Relaxed structures: P-3m1 ZrS2(0001) on P4/nmm BiOF(001)

6 cells of ZrS2(0001) on 5 of BiOF(001), with [11-20] along [100]; the film is strained by +1.4% and −2.4% in the plane and +0.7% along its normal. The learned potential PET-MAD placed the film on the substrate, for up to three pairs of terminations. DFT then relaxed up to 6 Å on each side of the interface, with the rest of the substrate held and the rest of the film rigid, and the same atoms of each slab alone.

The interface (30 Bi, 30 F, 30 O, 48 S and 24 Zr atoms), relaxed in r2SCAN+rVV10:
162
Lattice="3.7289 0 0 0 18.6445 0 0 0 53.76" pbc="T T F"
F 2.001 0.173 7.041
F 2.001 3.902 7.041
F 2.001 7.631 7.041
F 2.001 11.36 7.041
F 2.001 15.089 7.041
Bi 3.627 1.746 7.865
Bi 3.627 5.475 7.865
Bi 3.627 9.204 7.865
Bi 3.627 12.933 7.865
Bi 3.627 16.662 7.865
O 1.844 1.847 9.173
O 3.713 3.707 9.172
O 1.844 5.576 9.173
O 3.713 7.436 9.172
O 1.844 9.305 9.173
O 3.713 11.164 9.172
O 1.844 13.034 9.173
O 3.713 14.893 9.172
O 1.844 16.763 9.173
O 3.713 18.622 9.172
Bi 1.819 3.669 10.461
Bi 1.819 7.398 10.461
Bi 1.819 11.127 10.461
Bi 1.819 14.856 10.461
Bi 1.819 18.584 10.461
F 0.049 1.938 11.334
F 0.049 5.666 11.334
F 0.049 9.395 11.334
F 0.049 13.124 11.334
F 0.049 16.853 11.334
F 1.864 0 13.214
F 1.864 3.729 13.214
F 1.864 7.458 13.214
F 1.864 11.187 13.214
F 1.864 14.916 13.214
Bi 0 1.864 14.064
Bi 0 5.593 14.064
Bi 0 9.322 14.064
Bi 0 13.051 14.064
Bi 0 16.78 14.064
O 0 0 15.361
O 1.864 1.864 15.361
O 0 3.729 15.361
O 1.864 5.593 15.361
O 0 7.458 15.361
O 1.864 9.322 15.361
O 0 11.187 15.361
O 1.864 13.051 15.361
O 0 14.916 15.361
O 1.864 16.78 15.361
Bi 1.864 0 16.659
Bi 1.864 3.729 16.659
Bi 1.864 7.458 16.659
Bi 1.864 11.187 16.659
Bi 1.864 14.916 16.659
F 0 1.864 17.509
F 0 5.593 17.509
F 0 9.322 17.509
F 0 13.051 17.509
F 0 16.78 17.509
F 1.913 0.117 19.412
F 1.914 3.611 19.412
F 1.915 7.519 19.381
F 1.906 11.191 19.396
F 1.921 14.96 19.383
Bi 3.674 1.851 20.237
Bi 3.681 9.301 20.228
Bi 3.68 13.025 20.247
Bi 3.681 16.745 20.247
Bi 3.683 5.579 20.27
O 1.843 5.574 21.524
O 3.711 7.456 21.495
O 1.852 9.33 21.529
O 1.847 13.02 21.533
O 3.712 14.903 21.487
O 1.848 16.794 21.519
O 1.854 1.847 21.583
O 3.707 3.723 21.561
O 3.706 11.18 21.568
O 3.707 18.636 21.578
Bi 1.779 3.666 22.845
Bi 1.751 7.43 22.835
Bi 1.787 11.137 22.817
Bi 1.734 14.876 22.843
Bi 1.797 18.605 22.819
F 0.1 5.776 23.584
F 0.156 9.285 23.618
F 0.143 13.208 23.63
F 0.126 16.657 23.578
F 0.123 1.985 23.661
S 2.05 8.111 26.298
S 0.182 11.243 26.258
S 2.049 14.402 26.282
S 2.049 1.935 26.392
S 0.186 4.991 26.394
S 0.184 17.501 26.372
Zr 2.047 10.23 27.712
Zr 0.184 13.347 27.698
Zr 0.185 0.921 27.841
Zr 0.186 7.115 27.771
Zr 2.048 16.467 27.796
Zr 2.05 4.014 27.857
S 2.048 12.329 29.148
S 2.05 6.143 29.249
S 0.183 9.239 29.178
S 0.184 15.401 29.21
S 0.185 2.998 29.311
S 2.049 18.527 29.279
S 2.049 1.999 32.207
S 0.184 5.106 32.207
S 2.049 8.214 32.207
S 0.184 11.321 32.207
S 2.049 14.428 32.207
S 0.184 17.536 32.207
Zr 0.186 0.983 33.658
Zr 2.051 4.09 33.658
Zr 0.186 7.197 33.658
Zr 2.051 10.305 33.658
Zr 0.186 13.412 33.658
Zr 2.051 16.52 33.658
S 0.184 3.071 35.107
S 2.048 6.178 35.107
S 0.184 9.286 35.107
S 2.048 12.393 35.107
S 0.184 15.501 35.107
S 2.048 18.608 35.107
S 2.049 1.999 38.102
S 0.184 5.106 38.102
S 2.049 8.214 38.102
S 0.184 11.321 38.102
S 2.049 14.428 38.102
S 0.184 17.536 38.102
Zr 0.186 0.983 39.552
Zr 2.051 4.09 39.552
Zr 0.186 7.197 39.552
Zr 2.051 10.305 39.552
Zr 0.186 13.412 39.552
Zr 2.051 16.52 39.552
S 0.184 3.071 41.002
S 2.048 6.178 41.002
S 0.184 9.286 41.002
S 2.048 12.393 41.002
S 0.184 15.501 41.002
S 2.048 18.608 41.002
S 2.046 2.065 43.919
S 0.182 5.172 43.919
S 2.046 8.28 43.919
S 0.182 11.387 43.919
S 2.046 14.494 43.919
S 0.182 17.602 43.919
Zr 0.181 1.042 45.362
Zr 2.045 4.15 45.362
Zr 0.181 7.257 45.362
Zr 2.045 10.364 45.362
Zr 0.181 13.472 45.362
Zr 2.045 16.579 45.362
S 2.043 0.03 46.81
S 0.179 3.137 46.81
S 2.043 6.245 46.81
S 0.179 9.352 46.81
S 2.043 12.46 46.81
S 0.179 15.567 46.81

The strained slab of P-3m1 ZrS2(0001) alone (48 S and 24 Zr atoms), relaxed in r2SCAN+rVV10:
72
Lattice="3.7289 0 0 0 18.6445 0 0 0 33.6" pbc="T T F"
S 2.062 1.933 6.592
S 0.198 5.038 6.591
S 2.063 8.146 6.589
S 0.2 11.258 6.589
S 2.064 14.364 6.59
S 0.198 17.473 6.59
Zr 0.195 0.914 8.043
Zr 2.06 4.021 8.042
Zr 0.199 7.127 8.04
Zr 2.064 10.236 8.035
Zr 0.199 13.345 8.039
Zr 2.059 16.452 8.038
S 0.198 3.009 9.489
S 2.063 6.117 9.486
S 0.2 9.225 9.481
S 2.064 12.331 9.482
S 0.197 15.439 9.485
S 2.062 18.545 9.487
S 2.065 2.006 12.409
S 0.201 5.114 12.409
S 2.065 8.221 12.409
S 0.201 11.329 12.409
S 2.065 14.436 12.409
S 0.201 17.543 12.409
Zr 0.202 0.99 13.859
Zr 2.067 4.098 13.859
Zr 0.202 7.205 13.859
Zr 2.067 10.312 13.859
Zr 0.202 13.42 13.859
Zr 2.067 16.527 13.859
S 0.2 3.079 15.309
S 2.064 6.186 15.309
S 0.2 9.293 15.309
S 2.064 12.401 15.309
S 0.2 15.508 15.309
S 2.064 18.616 15.309
S 2.065 2.006 18.303
S 0.201 5.114 18.303
S 2.065 8.221 18.303
S 0.201 11.329 18.303
S 2.065 14.436 18.303
S 0.201 17.543 18.303
Zr 0.202 0.99 19.754
Zr 2.067 4.098 19.754
Zr 0.202 7.205 19.754
Zr 2.067 10.312 19.754
Zr 0.202 13.42 19.754
Zr 2.067 16.527 19.754
S 0.2 3.079 21.204
S 2.064 6.186 21.204
S 0.2 9.293 21.204
S 2.064 12.401 21.204
S 0.2 15.508 21.204
S 2.064 18.616 21.204
S 2.062 2.072 24.121
S 0.198 5.18 24.121
S 2.062 8.287 24.121
S 0.198 11.395 24.121
S 2.062 14.502 24.121
S 0.198 17.609 24.121
Zr 0.197 1.05 25.564
Zr 2.061 4.157 25.564
Zr 0.197 7.265 25.564
Zr 2.061 10.372 25.564
Zr 0.197 13.479 25.564
Zr 2.061 16.587 25.564
S 2.06 0.037 27.011
S 0.195 3.145 27.011
S 2.06 6.252 27.011
S 0.195 9.36 27.011
S 2.06 12.467 27.011
S 0.195 15.575 27.011
